Relaxed surfaces of Ga5P3Te3 (Cm)

Miller indices refer to the conventional cell with roughly a = 6.9 Å, b = 11.9 Å, c = 7.1 Å, beta = 109.0°. A slab's termination, or an adsorbate's site, needn't be the most stable one. Unless it was free, the lattice is the bulk crystal's, which may come from another functional.

A (010) slab (10 Ga, 6 P and 6 Te atoms), relaxed in r2SCAN:
22
Lattice="6.9001 0 0 -2.3085 6.6397 0 0 0 24.2004" pbc="T T F"
Te 2.156 1.253 6.338
P 4.694 4.212 7.103
Ga -1.963 6.492 7.451
Ga 2.53 3.444 7.698
Te 5.444 0.93 8.999
Ga -1.065 3.601 9.105
P 1.118 4.483 9.183
Te 2.294 0.961 10.894
Ga 2.195 3.663 11.099
P 4.547 4.276 11.082
Ga 4.452 6.637 11.092
Ga -1.255 3.663 13.102
P 1.097 4.276 13.119
Ga 1.001 6.637 13.109
Te 5.744 0.961 13.307
P 4.568 4.483 15.017
Ga 2.385 3.601 15.095
Te 1.994 0.93 15.202
Ga -0.92 3.444 16.502
Ga 1.487 6.492 16.749
P 1.244 4.212 17.097
Te 5.606 1.253 17.862

A (101) slab (30 Ga, 18 P and 18 Te atoms), relaxed in r2SCAN with the first 22 atoms held:
66
Lattice="11.3527 0 0 0 11.948 0 0 0 24.7148" pbc="T T F"
Te 4.472 0 11.166
Ga 2.796 1.983 11.205
Ga 2.796 9.965 11.205
P 9.966 3.996 11.315
P 9.966 7.952 11.315
Ga 8.706 1.931 11.431
Te 4.193 4.165 11.369
Te 4.193 7.783 11.369
Ga 8.706 10.017 11.431
P 10.061 0 11.479
Ga 8.541 5.974 11.531
Ga 11.35 3.991 13.223
Te 1.674 5.974 13.183
Ga 11.35 7.957 13.223
P 7.167 1.978 13.332
P 7.167 9.97 13.332
Te 1.395 1.809 13.387
Ga 5.907 4.043 13.449
Ga 5.907 7.905 13.449
Te 1.395 10.139 13.387
Ga 5.742 0 13.549
P 7.262 5.974 13.497
P 4.018 0 6.891
Te 10.296 0 6.982
Te 10.3 4.117 7.001
Te 10.3 7.831 7.001
P 4.127 3.984 7.263
P 4.127 7.964 7.263
Ga 3.1 1.874 7.742
Ga 9.014 2.125 7.675
Ga 9.014 9.823 7.675
Ga 3.1 10.074 7.742
Ga 3.031 5.974 7.955
Ga 5.566 4.045 9.085
Te 7.345 5.974 9.061
Ga 5.566 7.903 9.085
Te 7.033 1.82 9.259
Te 7.033 10.128 9.259
P 1.359 1.998 9.37
Ga 0.097 4.062 9.387
Ga 0.097 7.886 9.387
P 1.359 9.95 9.37
Ga 0.068 0 9.58
P 1.419 5.974 9.571
Te 10.037 0 15.259
P 4.402 3.995 15.309
P 4.402 7.953 15.309
Ga 8.351 2.001 15.389
Te 9.861 4.182 15.441
Te 9.861 7.766 15.441
Ga 8.351 9.947 15.389
P 4.551 0 15.541
Ga 3.175 1.9 15.451
Ga 3.068 5.974 15.482
Ga 3.175 10.048 15.451
Ga 0.716 3.938 16.831
Ga 0.716 8.01 16.831
Ga 0.721 0 16.913
Ga 5.792 4.04 17.162
Ga 5.792 7.908 17.162
P 1.828 1.989 17.436
P 1.752 5.974 17.427
P 1.828 9.959 17.436
Te 7.187 2.01 17.696
Te 7.187 9.938 17.696
Te 6.119 5.974 18.754

A (13-3) slab (30 Ga, 18 P and 18 Te atoms), relaxed in r2SCAN with the first 22 atoms held:
66
Lattice="11.9505 0 0 3.9784 11.3409 0 0 0 24.6922" pbc="T T F"
Ga 11.931 0.036 11.169
Ga 7.888 0.12 11.23
P 5.995 1.529 11.222
Ga 4.101 0.148 11.268
Te 10.145 6.99 11.319
Te 13.739 6.978 11.311
P 2.001 1.402 11.363
P 9.955 1.42 11.376
Ga 3.978 5.591 11.48
Ga 7.969 5.579 11.471
Te 5.979 7.247 11.504
Ga 5.957 2.833 13.188
Ga 1.913 2.917 13.249
P 11.971 4.325 13.241
Ga 10.077 2.944 13.287
Te 4.171 9.787 13.338
Te 7.764 9.774 13.331
P 3.981 4.216 13.395
P 7.977 4.198 13.382
Ga 9.954 8.387 13.499
Ga 13.945 8.376 13.491
Te 11.956 10.043 13.523
Te 5.985 0.368 5.966
Te 2.019 1.441 6.989
Te 9.945 1.414 7.01
P 5.978 7.386 7.279
P 9.965 7.384 7.263
P 13.928 7.424 7.275
Ga 4.039 0.042 7.54
Ga 7.92 0.016 7.55
Ga 3.953 6.329 7.84
Ga 11.964 6.294 7.828
Ga 7.979 6.314 7.867
Te 4.178 4.121 9.248
Ga 5.853 8.754 9.22
P 3.988 10.175 9.163
Ga 2.017 2.585 9.307
Ga 9.942 2.589 9.31
Te 7.765 4.099 9.255
Ga 9.925 8.678 9.25
Ga 14.089 8.756 9.271
P 7.958 9.998 9.397
P 11.947 9.956 9.398
Te 11.953 4.255 9.463
Ga 11.987 5.563 15.242
Ga 7.922 5.784 15.211
P 5.964 7.009 15.152
Ga 4.036 5.692 15.336
P 10 6.952 15.33
P 13.944 6.956 15.341
Te 6.156 1.286 15.443
Te 9.781 1.264 15.454
Te 1.993 1.58 15.633
Ga 4.043 11.149 15.617
Ga 7.91 11.154 15.61
Ga 5.985 8.629 16.759
Ga 10.127 3.24 17.03
Ga 5.826 3.271 17.016
Ga 10.088 8.702 16.952
Ga 13.839 8.704 16.957
P 7.978 9.726 17.441
P 3.997 9.725 17.451
Te 3.777 4.467 17.687
Te 7.981 4.508 17.711
Te 12.032 4.629 17.748
P 11.962 9.64 17.78

A (22-1) slab (20 Ga, 12 P and 12 Te atoms), relaxed in r2SCAN with the first 19 atoms held:
44
Lattice="6.8987 0 0 1.1418 13.4258 0 0 0 25.6047" pbc="T T F"
Ga 6.905 0.575 10.725
Te 4.496 1.543 10.775
P 1.155 11.669 11.075
Ga 3.51 11.037 11.292
Te 3.328 8.344 11.374
Ga 5.737 7.436 11.718
Ga 1.17 4.457 12.08
P 5.736 5.105 12.073
Te 1.363 1.809 12.565
P 4.603 12.153 13.04
Ga 6.812 11.325 13.125
Ga 2.302 7.728 13.68
Te 6.792 8.696 13.73
P 2.31 5.396 14.03
Ga 4.664 4.764 14.247
Te 4.482 2.071 14.329
Ga 6.892 1.163 14.673
Ga 3.466 11.61 15.035
P 1.134 12.258 15.028
Te 3.569 7.892 6.754
P 1.143 11.252 7.122
Ga 3.046 10.248 7.71
P 5.613 4.452 8.1
Ga 5.397 6.773 8.077
Te 0.935 1.21 8.238
Ga 0.839 3.86 8.876
Ga 3.18 0.169 9.048
Ga 7.02 10.784 9.086
P 4.64 11.311 9.146
Te 7.077 8.082 9.532
P 2.316 5.07 10.114
Ga 4.514 4.21 10.187
Te 3.629 8.969 15.601
P 5.749 5.892 15.959
Ga 1.021 4.942 16.094
Ga 3.531 1.407 16.743
Ga 6.559 11.615 16.736
Te 1.028 2.317 16.757
P 4.46 12.499 17.035
Ga 1.867 8.077 17.292
Ga 4.231 4.993 17.468
P 2.121 5.894 17.978
Te 6.973 9.601 18.262
Te 4.495 2.771 18.733
